Relaxed point defects in Ag2CdSnSe2S2 (C2)

Each is one defect in a periodic cell, named by the atoms that it adds and removes. Nearby atoms may have rearranged, and its site needn't be the most stable one. Unless it was free, the lattice is the bulk crystal's, which may come from another functional.

One interstitial Al atom (Ag12AlCd6S12Se12Sn6, charge +1), loosely relaxed in r2SCAN+rVV10:
49
Lattice="4.1672 -8.7172 5.3122 4.1672 8.7172 5.3122 -5.0877 0 10.513" pbc="T T T"
Sn -0.6 -0.579 2.532
Ag 1.543 -3.031 3.734
Ag 1.857 3.016 3.972
Se -0.507 -1.826 4.868
Cd 4.093 0.097 5.306
Cd 4.12 5.821 5.253
Se 1.997 1.543 6.05
Se 2.029 -4.387 6.205
Ag -0.072 -0.039 6.676
S 4.994 -6.5 7.09
S 4.779 4.279 7.223
S 4.749 -1.381 7.305
S -1.984 1.469 7.261
Al 3.052 -5.851 7.894
Sn 2.783 -2.585 7.937
Sn 2.877 2.993 7.979
S 1.566 -7.378 8.631
S 0.842 -1.39 8.627
S 0.896 4.157 8.734
Ag -1.122 -2.948 8.951
Ag -1.056 2.639 9.231
Ag 5.866 -0.208 9.302
Se 3.507 -4.31 9.763
Se -3.052 -1.319 9.832
Se 3.771 1.478 9.821
Cd 1.564 0.223 10.491
Cd 1.339 -5.746 10.736
Cd 1.461 5.67 10.73
Se -0.657 -4.167 11.272
Se 6.09 -1.704 11.377
Se -0.613 1.357 11.424
Ag -2.934 -0.06 12.153
Ag 4.069 2.3 12.306
Ag 4.1 -3.061 12.377
S 2.282 -1.4 12.35
S 2.319 4.109 12.572
Sn 0.317 -2.623 13.07
Sn 0.335 2.9 13.213
S -1.421 4.49 13.675
S -1.659 -1.453 13.88
Ag 3.351 0.029 14.146
Se 1.306 -4.053 14.908
Se 1.193 1.389 15.079
Cd -0.807 -5.453 15.391
Se 3.689 -1.275 16.463
Ag 1.612 -2.818 17.218
Ag 1.604 2.73 17.267
Sn 4.463 0.076 18.49
S 2.556 1.429 19.157

One interstitial Al atom (Ag12AlCd6S12Se12Sn6, charge -1), loosely relaxed in r2SCAN+rVV10:
49
Lattice="4.1672 -8.7172 5.3122 4.1672 8.7172 5.3122 -5.0877 0 10.513" pbc="T T T"
Ag 1.658 2.288 3.711
Ag 1.741 -3.479 4.013
Se -0.257 -1.713 4.315
Se 2.123 1.262 6.116
Se 2.684 -4.026 6.45
Ag -0.161 -0.39 6.5
S 5.231 -1.215 7.096
S 4.102 -7.371 7.264
S -1.936 1.225 7.313
S 4.875 4.137 7.296
Sn 2.889 2.887 7.9
Al 2.707 -5.764 8.148
S 1.03 -1.3 8.492
S 1.029 4.347 8.482
Sn 3.474 -2.256 8.604
Ag -0.85 2.778 8.964
Ag -0.888 -2.71 9.104
Ag 5.615 0.256 9.119
Se -3.088 -1.375 10.039
Se 3.606 1.673 10.04
Se 3.712 -5.062 10.169
Cd 1.454 0.053 10.536
Cd 1.721 5.833 10.505
Se 6.276 -1.672 10.909
Cd 1.287 -5.826 10.994
Se -0.653 1.49 11.274
Se -0.597 -4.084 11.383
Ag 4.303 3.748 11.574
Ag 4.157 -2.969 11.855
Ag -2.812 0.121 12.306
S 2.293 -1.394 12.533
S 2.094 4.585 12.655
Sn 0.354 2.968 13.095
Sn 0.351 -2.68 13.262
Sn 6.377 -0.511 13.256
Sn 0.312 8.642 13.292
S 4.76 2.395 13.843
S -1.656 4.101 13.839
S -1.684 -1.525 13.931
Ag 3.688 0.057 14.204
Se 1.31 1.433 14.867
Se 1.342 -4.232 15.042
Cd -0.731 -5.726 15.684
Cd -0.798 0.102 15.723
Cd -0.861 5.575 15.795
Se 3.794 -1.34 16.493
Ag 1.738 2.66 17.101
Ag 1.844 -2.997 17.382
S 2.685 1.489 19.108

One interstitial Al atom (Ag12AlCd6S12Se12Sn6, atomic moments summing to 0.7 μB), loosely relaxed in r2SCAN+rVV10:
49
Lattice="4.1672 -8.7172 5.3122 4.1672 8.7172 5.3122 -5.0877 0 10.513" pbc="T T T"
S 0.973 2.385 1.848
Sn -0.599 -0.551 2.667
Ag 1.634 -3.054 3.802
Ag 1.771 3.29 4.143
Se -0.492 -1.868 4.904
Cd 4.078 5.831 5.28
Se 2.005 -4.681 5.995
Se 2.098 1.507 5.961
Ag -0.005 0.023 6.645
S -1.995 1.461 7.242
S 4.75 4.29 7.259
S 4.906 -1.337 7.441
Sn 2.601 -2.406 7.595
Al 3.125 -5.781 7.84
Sn 2.872 2.926 7.956
S 1.678 -7.37 8.637
S 0.623 -1.344 8.7
S 0.858 4.086 8.655
Ag -1.272 -2.966 8.951
Ag -1.051 2.527 9.287
Ag 5.914 -0.24 9.509
Se 3.359 -4.126 9.612
Se 3.702 1.385 9.806
Se -3.113 -1.285 9.877
Cd 1.476 0.19 10.495
Cd 1.408 -5.682 10.729
Cd 1.449 5.582 10.657
Se -0.669 -4.187 11.271
Se -0.674 1.33 11.515
Se 6.104 -1.727 11.575
Ag 3.985 -3.189 12.245
Ag -3.096 -0.005 12.242
Ag 4.155 2.329 12.253
S 2.293 -1.371 12.391
S 2.296 4.064 12.551
Sn 0.315 -2.615 13.045
Sn 0.308 2.901 13.265
S -1.39 4.573 13.656
S -1.633 -1.414 13.89
Ag 3.466 0.151 14.103
Se 1.323 -4.103 14.829
Se 1.272 1.433 15.11
Cd -0.746 -5.562 15.363
Cd -0.814 -0.002 15.904
Se 3.74 -1.302 16.386
Ag 1.597 -2.838 17.1
Ag 1.589 2.752 17.353
Sn 4.481 0.015 18.442
S 2.574 1.341 19.146

One interstitial Al atom (Ag12AlCd6S12Se12Sn6, charge +2, atomic moments summing to 0.7 μB), loosely relaxed in r2SCAN+rVV10:
49
Lattice="4.1672 -8.7172 5.3122 4.1672 8.7172 5.3122 -5.0877 0 10.513" pbc="T T T"
S 0.548 1.685 1.871
Ag 1.434 -2.946 3.633
Ag 1.747 2.854 3.803
Se -0.415 -1.577 4.833
Cd 4.099 5.775 5.246
Cd 4.135 0.179 5.298
Se 2.018 1.566 6.028
Se 2.126 -4.408 6.146
Ag 0.066 -0.004 6.86
S 4.792 -1.41 7.207
S 4.8 4.268 7.195
S -1.95 1.424 7.257
Sn 3.12 8.262 7.839
Al 2.942 -5.856 7.92
Sn 2.849 -2.601 7.904
Sn 2.895 2.998 7.951
S 0.893 -1.477 8.676
S 0.959 4.204 8.74
Ag -1.152 -2.926 9.001
Ag -1.023 2.704 9.144
Ag 5.773 -0.174 9.156
Se 3.576 -4.35 9.725
Se 3.769 1.489 9.81
Se -3.102 -1.346 9.864
Cd 1.598 0.182 10.503
Cd 1.577 5.773 10.657
Cd 1.396 -5.697 10.836
Se 6.016 -1.721 11.201
Se -0.622 -4.145 11.294
Se -0.55 1.442 11.354
Ag -2.528 -0.167 12.119
Ag 4.003 2.437 12.223
S 2.241 -1.431 12.402
Ag 4.102 -3.006 12.454
S 2.294 4.229 12.549
Sn 0.314 -8.659 13.185
Sn 0.315 -2.689 13.168
Sn 0.338 2.964 13.184
S -1.525 4.405 13.704
S -1.634 -1.507 14.004
S 5.525 1.415 13.96
Ag 3.189 0.045 14.187
Se 1.311 -4.125 15.013
Se 1.191 1.527 15.102
Cd -0.72 -5.629 15.495
Se 3.743 -1.266 16.448
Ag 1.733 -2.799 17.251
Ag 1.707 2.782 17.346
S 2.574 1.39 19.178

One interstitial Co atom (Ag12Cd6CoS12Se12Sn6, charge +3, atomic moments summing to 3.5 μB), loosely relaxed in r2SCAN+rVV10:
49
Lattice="4.1672 -8.7172 5.3122 4.1672 8.7172 5.3122 -5.0877 0 10.513" pbc="T T T"
S 0.648 1.378 1.984
Ag 1.493 -2.843 3.653
Ag 1.608 2.842 3.743
Se -0.46 -1.328 4.557
Se 2.175 -4.199 5.973
Se 1.968 1.544 6.008
Ag -0.036 -0.039 6.825
S 4.604 -1.561 7.142
S 4.778 4.337 7.236
S -1.952 1.499 7.282
Sn 2.869 -8.656 7.91
Sn 2.862 3.004 7.921
Sn 2.725 -2.856 8.134
S 0.868 -1.433 8.669
S 0.957 4.317 8.653
Ag -1.065 -3 8.983
Ag 5.761 -0.198 8.974
Ag -0.916 2.747 9.15
Se 3.77 1.451 9.73
Se -2.987 -1.374 9.82
Se 3.734 -4.347 9.899
Cd 1.613 -5.837 10.541
Cd 1.617 0.175 10.549
Cd 1.615 5.915 10.548
Se -0.508 -4.341 11.175
Se 6.206 -1.387 11.279
Se -0.539 1.453 11.361
Ag 4.148 2.749 11.94
Ag 4.279 -3.028 12.1
Ag -2.526 -0.192 12.133
S 2.362 -1.436 12.425
S 2.275 4.318 12.441
Sn 0.505 -2.856 12.951
Sn 0.358 -8.653 13.182
Sn 0.37 3.006 13.168
S 5.176 1.492 13.807
S -1.542 4.345 13.856
S -1.374 -1.567 13.952
Ag 3.259 -0.042 14.276
Se 1.059 -4.203 15.109
Se 1.259 1.548 15.079
Cd -0.926 -5.968 15.806
Co -0.923 -2.863 15.803
Cd -0.93 0.357 15.798
Cd -0.929 5.888 15.808
Se 3.687 -1.335 16.539
Ag 1.638 2.837 17.346
Ag 1.724 -2.853 17.432
S 2.578 1.379 19.113

One interstitial Co atom (Ag12Cd6CoS12Se12Sn6, charge +1, atomic moments summing to 1.9 μB), loosely relaxed in r2SCAN+rVV10:
49
Lattice="4.1672 -8.7172 5.3122 4.1672 8.7172 5.3122 -5.0877 0 10.513" pbc="T T T"
S 0.66 1.37 1.761
Ag 1.663 -3.048 3.816
Ag 1.341 2.586 3.785
Se -0.322 -1.293 4.429
Cd 4.061 5.94 5.422
Se 2.102 1.475 6.012
Se 2.028 -4.308 6.068
Ag 0.001 -0.095 6.745
S 4.823 -1.416 7.21
S -1.852 1.526 7.181
S 4.792 4.36 7.269
Sn 2.889 -8.567 7.866
Sn 2.931 -2.766 7.886
Sn 2.898 2.982 7.903
S 1.037 -1.426 8.58
S 0.977 4.306 8.564
Ag -0.671 -3.188 8.998
Ag 5.678 0.005 9.072
Ag -0.964 2.807 9.15
Se -2.996 -1.583 9.522
Se 3.76 -4.252 9.788
Se 3.721 1.633 9.907
Cd 1.801 5.919 10.33
Cd 1.655 -5.672 10.517
Cd 1.657 0.097 10.549
Se -0.498 -4.342 11.301
Se 6.146 -1.319 11.309
Se -0.548 1.391 11.289
Ag -2.64 -0.37 11.844
Ag 4.194 -3.016 12.066
Ag 4.124 2.883 12.234
S 2.261 -1.479 12.483
S 2.143 4.489 12.467
Sn 0.4 -8.505 13.137
Sn 0.34 2.865 13.148
Sn 0.367 -2.82 13.153
Co -0.021 5.452 13.265
S -1.544 -1.479 13.797
S 5.134 1.398 13.975
S -1.707 4.235 13.997
Ag 3.274 -0.26 14.408
Se 1.272 1.471 15.049
Se 1.189 -4.255 15.098
Cd -0.946 -5.668 15.749
Cd -0.887 0.073 15.726
Se 3.793 -1.527 16.696
Ag 1.574 2.78 17.29
Ag 1.59 -3.064 17.413
S 2.615 1.449 19.141

One interstitial Co atom (Ag12Cd6CoS12Se12Sn6, charge -1, atomic moments summing to 1.9 μB), loosely relaxed in r2SCAN+rVV10:
49
Lattice="4.1672 -8.7172 5.3122 4.1672 8.7172 5.3122 -5.0877 0 10.513" pbc="T T T"
S 0.551 1.269 2.018
Ag 1.585 2.908 3.527
Ag 1.531 -2.739 3.641
Se -0.553 -1.429 4.665
Cd 4.046 0.193 5.198
Cd 4.118 -5.868 5.402
Se 2.166 -4.158 5.864
Se 2.022 1.722 5.931
Ag 0.052 0.13 6.738
S 4.705 -1.291 7.228
S -1.985 1.55 7.157
S 4.881 4.347 7.25
Sn 2.889 -2.76 7.864
Sn 2.916 3.082 7.884
S 1.011 -1.38 8.498
S 0.948 4.328 8.581
Ag -0.747 -3.096 8.944
Ag -0.646 2.467 9.103
Ag 5.715 -0.158 9.208
Se -2.878 -1.475 9.57
Se 3.668 -4.3 9.736
Se 3.763 1.603 9.768
Cd 1.472 -5.594 10.544
Cd 1.693 0.138 10.477
Cd 1.537 5.763 10.638
Se -0.505 -4.093 11.31
Se 6.249 -1.446 11.415
Se -0.512 1.257 11.423
Ag -2.749 -0.395 11.892
Ag 4.142 -3.056 12.01
Ag 4.555 2.812 11.975
Co -1.481 3.463 12.141
S 2.327 -1.397 12.342
S 2.467 4.216 12.442
Sn 0.339 -8.597 13.125
Sn 0.602 2.93 13.285
Sn 6.959 0.019 13.376
Sn 0.508 -2.807 13.463
S -1.568 -1.323 13.814
S 5.106 1.442 13.962
S -1.741 4.621 13.951
Ag 3.177 -0.183 14.279
Se 1.257 1.492 15.235
Se 1.394 -4.863 15.536
Cd -0.794 5.999 15.92
Se 3.654 -1.401 16.556
Ag 1.439 -2.839 17.208
Ag 1.865 2.904 17.409
S 2.58 1.364 19.226

One interstitial Co atom (Ag12Cd6CoS12Se12Sn6, charge -3, atomic moments summing to 1.9 μB), loosely relaxed in r2SCAN+rVV10:
49
Lattice="4.1672 -8.7172 5.3122 4.1672 8.7172 5.3122 -5.0877 0 10.513" pbc="T T T"
S 2.598 5.073 3.721
Ag 1.457 -3.015 3.841
Ag 1.282 2.822 4.114
Se -0.473 -1.362 4.559
Cd 3.95 0.1 5.124
Cd 4.081 6.045 5.49
Se 2.077 -4.549 5.934
Se 1.913 1.448 6.172
Ag -0.21 -0.15 6.838
S 4.505 -1.362 7.19
S 4.805 4.296 7.22
S -1.986 1.604 7.265
Sn 2.826 -2.99 7.794
Sn 2.917 2.969 7.961
Sn 3.053 -8.153 8.058
S 0.981 -1.615 8.51
S 1.021 4.321 8.6
Ag -1.01 -3.107 8.873
Ag 5.936 -0.503 9.113
Ag -0.994 2.873 9.23
Se -3.003 -1.467 9.732
Se 4.044 1.462 9.691
Se 3.333 -4.388 9.866
Cd 2.133 -0.243 10.382
Cd 1.169 -5.782 10.544
Cd 1.715 5.83 10.582
Se 0.044 1.163 10.944
Se -0.752 -4.183 11.262
Se 6.224 -1.177 11.611
Ag -2.058 -0.181 11.836
Ag 4.436 -3.091 11.917
Ag 4.121 2.566 12.061
S -3.44 1.845 12.323
S 2.376 -1.703 12.429
S 2.255 4.167 12.405
Co -2.267 3.689 12.514
Sn 0.133 2.929 12.893
Sn 0.398 -8.615 13.199
Sn 0.396 -2.964 13.296
S -1.632 -1.566 13.823
S 4.882 1.321 14.038
Ag 2.81 -0.041 14.153
Se 0.945 1.547 15.03
Se 1.339 -4.251 15.55
Cd -0.796 -5.878 15.878
Se 3.855 -1.205 16.454
Ag 1.673 2.673 17.299
Ag 1.775 -2.297 17.413
S 2.624 1.362 19.221

One interstitial Co atom (Ag12Cd6CoS12Se12Sn6, charge -2, atomic moments summing to 2.7 μB), loosely relaxed in r2SCAN+rVV10:
49
Lattice="4.1672 -8.7172 5.3122 4.1672 8.7172 5.3122 -5.0877 0 10.513" pbc="T T T"
S 2.661 5.276 3.454
Ag 1.376 -3.043 3.844
Ag 1.572 3.069 4.073
Se -0.419 -1.263 4.534
Cd 3.927 0.155 5.116
Cd 4.176 -6.029 5.391
Cd 3.964 6.003 5.482
Se 2.031 -4.565 5.904
Se 1.878 1.534 6.09
Ag -0.148 -0.114 6.868
S 4.386 -1.315 7.185
S 4.741 4.276 7.209
S -1.961 1.535 7.439
Sn 2.78 -3.031 7.777
Sn 3.043 -8.216 7.902
Sn -3.767 0.003 7.934
Sn 2.882 2.923 7.988
S 0.933 -1.668 8.543
S 0.994 4.233 8.744
Ag -1.082 -3.097 9.133
Ag 5.951 -0.684 9.136
Ag -1.175 2.919 9.52
Se 4.085 1.391 9.654
Se 3.398 -4.435 9.825
Se -3.067 -1.454 9.899
Cd 2.16 -0.286 10.316
Cd 1.875 5.803 10.594
Cd 1.339 -5.887 10.662
Se 0.142 1.201 11.005
Se -0.666 -4.352 11.41
Se 6.054 -1.324 11.666
Ag -2.023 -0.03 11.871
Ag 4.344 -3.32 12.016
Ag 4.129 2.444 12.036
S -3.308 2.096 12.249
Co -2.029 3.913 12.27
S 2.375 -1.699 12.468
S 2.422 4.212 12.498
Sn 0.279 3.018 12.888
Sn 0.326 -2.781 13.156
S -1.672 -1.555 13.806
S 4.969 1.321 14.067
Ag 2.878 -0.017 14.2
Se 0.961 1.566 15.016
Se 1.014 -4.151 15.223
Se 3.939 -1.297 16.47
Ag 1.573 -2.104 16.997
Ag 1.562 2.594 17.38
S 2.576 1.218 19.219

One interstitial Co atom (Ag12Cd6CoS12Se12Sn6, atomic moments summing to 2.7 μB), loosely relaxed in r2SCAN+rVV10:
49
Lattice="4.1672 -8.7172 5.3122 4.1672 8.7172 5.3122 -5.0877 0 10.513" pbc="T T T"
S 0.682 1.379 1.787
Ag 1.652 -3.045 3.845
Ag 1.418 2.661 3.753
Se -0.299 -1.236 4.421
Cd 4.033 5.97 5.465
Se 2.103 1.498 6.007
Se 2.056 -4.353 6.062
Ag 0.006 -0.048 6.762
S 4.812 -1.433 7.222
S -1.881 1.537 7.168
S 4.788 4.367 7.294
Sn 2.879 -8.517 7.879
Sn 2.938 -2.805 7.883
Sn 2.899 2.98 7.915
S 1.069 -1.429 8.544
S 0.993 4.324 8.571
Ag -0.633 -3.173 9.01
Ag 5.657 0.043 9.04
Ag -0.908 2.775 9.161
Se -3.021 -1.622 9.517
Se 3.709 -4.297 9.799
Se 3.721 1.65 9.933
Cd 1.866 5.931 10.343
Cd 1.578 -5.671 10.524
Cd 1.675 0.063 10.532
Se -0.593 1.192 11.16
Se -0.55 -4.321 11.32
Se 6.132 -1.252 11.318
Ag -2.675 -0.407 11.837
Ag 4.248 -3.027 12.036
Ag 4.082 2.939 12.284
S 2.283 -1.518 12.464
S 2.195 4.584 12.463
Sn 0.399 -8.53 13.141
Sn 0.298 2.806 13.095
Sn 0.362 -2.809 13.156
Co 0 5.438 13.237
S -1.554 -1.485 13.818
S 5.093 1.403 13.973
S -1.789 4.4 14.058
Ag 3.255 -0.291 14.407
Se 1.225 -4.264 15.069
Se 1.287 1.378 15.104
Cd -0.883 0.07 15.748
Cd -0.894 -5.679 15.753
Se 3.822 -1.542 16.687
Ag 1.534 2.745 17.281
Ag 1.591 -3.055 17.364
S 2.632 1.453 19.155

One interstitial Co atom (Ag12Cd6CoS12Se12Sn6, charge +2, atomic moments summing to 2.7 μB), loosely relaxed in r2SCAN+rVV10:
49
Lattice="4.1672 -8.7172 5.3122 4.1672 8.7172 5.3122 -5.0877 0 10.513" pbc="T T T"
S 0.658 1.393 1.972
Ag 1.533 -2.793 3.624
Ag 1.652 2.804 3.763
Se -0.462 -1.316 4.539
Se 2.168 -4.181 5.957
Se 1.962 1.56 6.05
Ag -0.073 -0.053 6.817
S 4.586 -1.526 7.13
S 4.76 4.359 7.25
S -1.964 1.517 7.274
Sn 2.872 -8.636 7.887
Sn 2.851 3.034 7.944
Sn 2.717 -2.836 8.132
S 0.857 -1.433 8.664
S 0.93 4.308 8.685
Ag -1.032 -3.082 9
Ag 5.797 -0.255 8.995
Ag -0.916 2.687 9.189
Se 3.773 1.424 9.692
Se -2.974 -1.403 9.784
Se 3.746 -4.35 9.854
Cd 1.612 -5.792 10.54
Cd 1.612 0.176 10.54
Cd 1.611 5.932 10.544
Se -0.52 -4.35 11.231
Se 6.198 -1.417 11.316
Se -0.55 1.412 11.406
Ag 4.16 2.708 11.904
Ag 4.239 -3.095 12.09
Ag -2.579 -0.264 12.123
S 2.372 -1.426 12.425
S 2.296 4.311 12.403
Sn 0.519 -2.839 12.949
Sn 0.38 3.03 13.142
Sn 0.353 -8.632 13.204
S 5.187 1.511 13.813
S -1.53 4.354 13.84
S -1.34 -1.529 13.971
Ag 3.288 -0.05 14.279
Se 1.271 1.571 15.047
Se 1.077 -4.197 15.114
Cd -0.928 -5.951 15.806
Co -0.909 -2.86 15.806
Cd -0.926 0.418 15.804
Cd -0.93 5.9 15.799
Se 3.688 -1.317 16.556
Ag 1.578 2.805 17.341
Ag 1.694 -2.832 17.437
S 2.568 1.391 19.129

One interstitial Be atom (Ag12BeCd6S12Se12Sn6, charge +2), loosely relaxed in r2SCAN+rVV10:
49
Lattice="4.1672 -8.7172 5.3122 4.1672 8.7172 5.3122 -5.0877 0 10.513" pbc="T T T"
S 0.694 1.299 1.976
Ag 1.472 -2.693 3.525
Ag 1.603 2.779 3.732
Se -0.452 -1.29 4.614
Se 2.32 -4.128 5.861
Se 1.995 1.569 6.049
Ag -0.015 0.003 6.904
S 4.61 -1.613 7.032
S -1.948 1.538 7.332
S 4.807 4.305 7.278
Sn 2.883 -8.675 7.912
Sn -3.755 0.048 7.93
Sn 2.901 2.983 7.979
Sn 2.762 -2.887 8.093
S 0.905 -1.494 8.667
S 0.972 4.244 8.738
Ag -0.987 -3.127 9.014
Ag 5.878 -0.456 8.974
Ag -0.733 2.505 9.243
Se 3.839 1.309 9.668
Se -2.928 -1.453 9.822
Se 3.782 -4.333 9.883
Cd 1.659 -5.793 10.568
Cd 1.659 0.091 10.573
Cd 1.666 5.882 10.582
Se -0.467 -4.348 11.281
Se 6.208 -1.488 11.366
Se -0.527 1.294 11.491
Ag 4.053 2.528 11.912
Ag 4.22 -3.142 12.187
Ag -2.581 -0.43 12.234
S 2.332 4.247 12.433
S 2.388 -1.464 12.518
Sn 0.542 -2.885 13.064
Sn 0.407 2.973 13.179
S 5.24 1.527 13.823
S -1.51 4.273 13.897
S -1.298 -1.609 14.135
Ag 3.307 0.006 14.318
Se 1.31 1.591 15.131
Se 0.989 -4.13 15.294
Cd -0.889 -6.02 15.824
Be -0.891 -2.861 15.831
Cd -0.885 0.426 15.849
Cd -0.899 5.851 15.831
Se 3.761 -1.325 16.564
Ag 1.686 2.812 17.457
Ag 1.824 -2.727 17.658
S 2.586 1.286 19.178

One interstitial Be atom (Ag12BeCd6S12Se12Sn6), loosely relaxed in r2SCAN+rVV10:
49
Lattice="4.1672 -8.7172 5.3122 4.1672 8.7172 5.3122 -5.0877 0 10.513" pbc="T T T"
Be 1.668 3.604 3.191
Ag 1.328 -2.894 3.844
Ag 1.044 1.106 3.839
Se -0.509 -1.062 4.307
Cd 4.099 -5.674 5.243
Cd 4.037 0.041 5.242
Cd 4.003 6.113 5.508
Se 1.95 -4.311 5.995
Se 1.944 1.335 6.272
Ag -0.131 -0.552 6.868
S 4.782 -1.484 7.183
S -1.846 1.379 7.245
S 4.868 4.387 7.186
Sn 2.73 -8.162 7.447
Sn 2.911 -2.864 7.845
Sn 2.962 3.071 7.89
S 1.063 4.393 8.614
S 1.094 -1.569 8.768
Ag -1.11 3.071 8.979
Ag -1.182 -2.728 9.091
Ag 5.797 -0.244 9.112
Se 3.93 -4.508 9.601
Se 3.966 1.68 9.79
Se -3.131 -1.189 9.976
Cd 1.658 -5.948 10.499
Cd 1.97 0.148 10.519
Cd 1.726 6.022 10.486
Se -0.336 -4.282 11.131
Se -0.194 1.609 11.062
Se 5.909 -1.481 11.375
Ag 4.027 -3.325 11.952
Ag -2.211 0.169 12.09
S -3.502 2.336 12.249
Ag 3.967 2.89 12.17
S 2.311 -1.518 12.447
S 2.104 4.505 12.578
Sn 0.329 -2.763 13.067
Sn 0.288 2.99 13.132
Sn 0.337 -8.559 13.235
S -1.641 -1.525 13.789
S 4.845 1.411 13.949
S -1.596 4.37 14.096
Ag 3.026 -0.235 14.447
Se 1.105 -4.102 15.071
Se 1.036 1.509 15.061
Se 3.713 -1.397 16.672
Ag 1.797 2.894 17.194
Ag 1.743 -2.951 17.481
S 2.567 1.475 19.141

One interstitial Be atom (Ag12BeCd6S12Se12Sn6, charge +1, atomic moments summing to 0.7 μB), loosely relaxed in r2SCAN+rVV10:
49
Lattice="4.1672 -8.7172 5.3122 4.1672 8.7172 5.3122 -5.0877 0 10.513" pbc="T T T"
S 1.14 2.132 1.801
Be 1.51 3.546 3.18
Ag 1.514 -2.971 3.742
Ag 1.017 1.063 4.024
Se -0.464 -1.264 4.405
Cd 4.073 6.034 5.36
Se 1.934 -4.277 6
Se 2.04 1.297 6.331
Ag -0.174 -0.436 6.934
S 4.851 4.381 7.143
S 4.84 -1.492 7.166
S -1.88 1.41 7.199
Sn 2.804 -8.403 7.705
Sn 2.915 -2.794 7.811
Sn 2.958 3.091 7.911
S 1.056 4.424 8.582
S 1.063 -1.583 8.753
Ag -0.991 2.989 8.936
Ag -1.154 -2.819 9.093
Ag 5.702 -0.141 9.067
Se 3.934 -4.369 9.648
Se 3.875 1.677 9.826
Se -3.09 -1.208 9.909
Cd 1.707 -5.811 10.507
Cd 1.825 0.165 10.495
Cd 1.618 5.993 10.539
Se -0.342 1.587 11.106
Se -0.343 -4.26 11.179
Se 6.055 -1.407 11.302
Ag 4.128 -3.152 11.978
Ag -2.37 0.159 12.134
Ag 4.017 2.869 12.177
S 2.348 -1.443 12.435
S 2.129 4.471 12.557
Sn 0.399 -2.724 13.075
Sn 0.307 2.981 13.122
Sn 0.315 -8.55 13.204
S -1.567 -1.474 13.799
S 4.987 1.45 13.954
S -1.665 4.262 14.004
Ag 3.097 -0.139 14.412
Se 1.176 -4.146 15.027
Se 1.13 1.568 15.068
Cd -1.019 -5.513 15.585
Cd -0.929 0.079 15.76
Se 3.652 -1.376 16.654
Ag 1.794 2.909 17.258
Ag 1.698 -3.067 17.432
S 2.541 1.464 19.151
